Relaxed structures: R-3c InF3(01-12) on P63mc ZnO(11-20)

1 cell of InF3(01-12) on 1 of ZnO(11-20), with [2-1-10] along [0001]; the film is strained by +2.3% and −2.6% in the plane and +0.2% along its normal. The learned potential PET-MAD placed the film on the substrate, for up to three pairs of terminations. DFT then relaxed up to 6 Å on each side of the interface, with the rest of the substrate held and the rest of the film rigid, and the same atoms of each slab alone.

The interface (30 F, 10 In, 28 O and 28 Zn atoms), relaxed in r2SCAN+rVV10:
96
Lattice="5.2019 0 0 0 5.5981 0 0 0 53.76" pbc="T T F"
O 3.242 0.98 6.831
O 0.642 4.628 6.834
Zn 5.065 0.711 7.077
Zn 2.465 4.895 7.079
Zn 2.601 1.911 8.402
Zn 0 3.692 8.401
O 0.631 1.843 8.453
O 3.232 3.761 8.452
O 3.218 0.95 10.05
Zn 5.193 0.916 10.083
O 0.618 4.651 10.05
Zn 2.592 4.683 10.085
O 0.627 1.866 11.672
Zn 2.603 1.866 11.672
Zn 0.002 3.732 11.672
O 3.228 3.732 11.672
Zn 0.002 0.933 13.288
O 3.228 0.933 13.288
O 0.627 4.665 13.288
Zn 2.603 4.665 13.288
O 0.627 1.866 14.904
Zn 2.603 1.866 14.904
Zn 0.002 3.732 14.904
O 3.228 3.732 14.904
Zn 0.002 0.933 16.52
O 3.228 0.933 16.52
O 0.627 4.665 16.52
Zn 2.603 4.665 16.52
O 0.627 1.866 18.136
Zn 2.603 1.866 18.136
Zn 0.002 3.732 18.136
O 3.228 3.732 18.136
Zn 0.002 0.933 19.752
O 3.228 0.933 19.752
O 0.627 4.665 19.752
Zn 2.603 4.665 19.752
O 0.627 1.866 21.368
Zn 2.603 1.866 21.368
Zn 0.002 3.732 21.368
O 3.228 3.732 21.368
Zn 0.006 0.926 22.98
O 3.238 0.917 22.955
O 0.637 4.66 22.983
Zn 2.612 4.655 22.992
Zn 2.594 1.859 24.546
O 0.624 1.851 24.605
Zn 0.013 3.716 24.581
O 3.242 3.715 24.605
O 3.233 0.886 26.103
Zn 5.197 0.9 26.224
O 0.673 4.648 26.201
Zn 2.653 4.625 26.258
Zn 2.616 1.783 27.728
Zn 0.047 3.659 27.722
O 0.657 1.831 27.825
O 3.305 3.611 27.834
F 3.791 0.392 28.648
F 1.136 4.932 29.151
F 2.223 2.145 29.828
In 0.251 1.167 29.89
In 2.988 4.179 29.913
F 4.763 3.087 30.209
F 4.054 0.017 30.98
F 1.087 0.976 31.797
F 2.142 3.895 31.786
F 3.79 1.742 33.083
F 4.648 4.437 33.238
In 0.268 0.679 33.689
In 2.868 3.49 33.705
F 1.177 2.451 34.295
F 1.972 5.247 34.296
F 4.668 0.382 35.587
F 3.684 3.18 35.587
F 1.969 1.126 36.875
F 1.182 3.923 36.875
In 0.276 0.081 37.483
In 2.876 2.879 37.484
F 4.573 1.839 38.087
F 3.779 4.641 38.086
F 2.067 2.572 39.378
F 1.083 5.371 39.378
F 3.783 0.515 40.666
F 4.569 3.316 40.666
In 2.877 2.271 41.274
In 0.275 5.069 41.275
F 1.191 1.234 41.873
F 1.98 4.036 41.877
F 3.762 2.006 43.117
F 4.774 4.795 43.24
F 1.935 0.021 44.483
F 1.14 2.687 44.532
In 2.897 1.74 44.96
In 0.27 4.513 45.207
F 3.718 3.45 45.672
F 4.435 0.676 45.756
F 1.181 4.324 46.922

The strained slab of R-3c InF3(01-12) alone (30 F and 10 In atoms), relaxed in r2SCAN+rVV10:
40
Lattice="5.2019 0 0 0 5.5981 0 0 0 32" pbc="T T F"
F 3.903 5.539 6.853
F 1.208 5.157 7.355
F 1.683 2.386 7.609
In 0.044 1.057 8.124
F 4.37 2.895 8.131
In 2.795 4.182 8.136
F 3.803 0.044 9.282
F 1.005 0.955 9.977
F 2.07 3.721 10.027
F 3.79 1.75 11.337
F 4.642 4.448 11.457
In 0.267 0.689 11.922
In 2.866 3.498 11.942
F 1.172 2.457 12.528
F 1.967 5.253 12.53
F 4.662 0.389 13.82
F 3.679 3.187 13.821
F 1.963 1.132 15.108
F 1.176 3.929 15.108
In 0.27 0.087 15.716
In 2.87 2.885 15.717
F 4.568 1.845 16.321
F 3.773 4.647 16.319
F 2.061 2.579 17.611
F 1.077 5.377 17.612
F 3.777 0.521 18.899
F 4.564 3.322 18.899
In 2.871 2.277 19.508
In 0.269 5.075 19.509
F 1.186 1.24 20.106
F 1.974 4.042 20.11
F 3.756 2.012 21.351
F 4.768 4.801 21.473
F 1.93 0.027 22.716
F 1.135 2.693 22.765
In 2.892 1.746 23.193
In 0.265 4.519 23.441
F 3.712 3.456 23.905
F 4.429 0.682 23.99
F 1.175 4.33 25.155
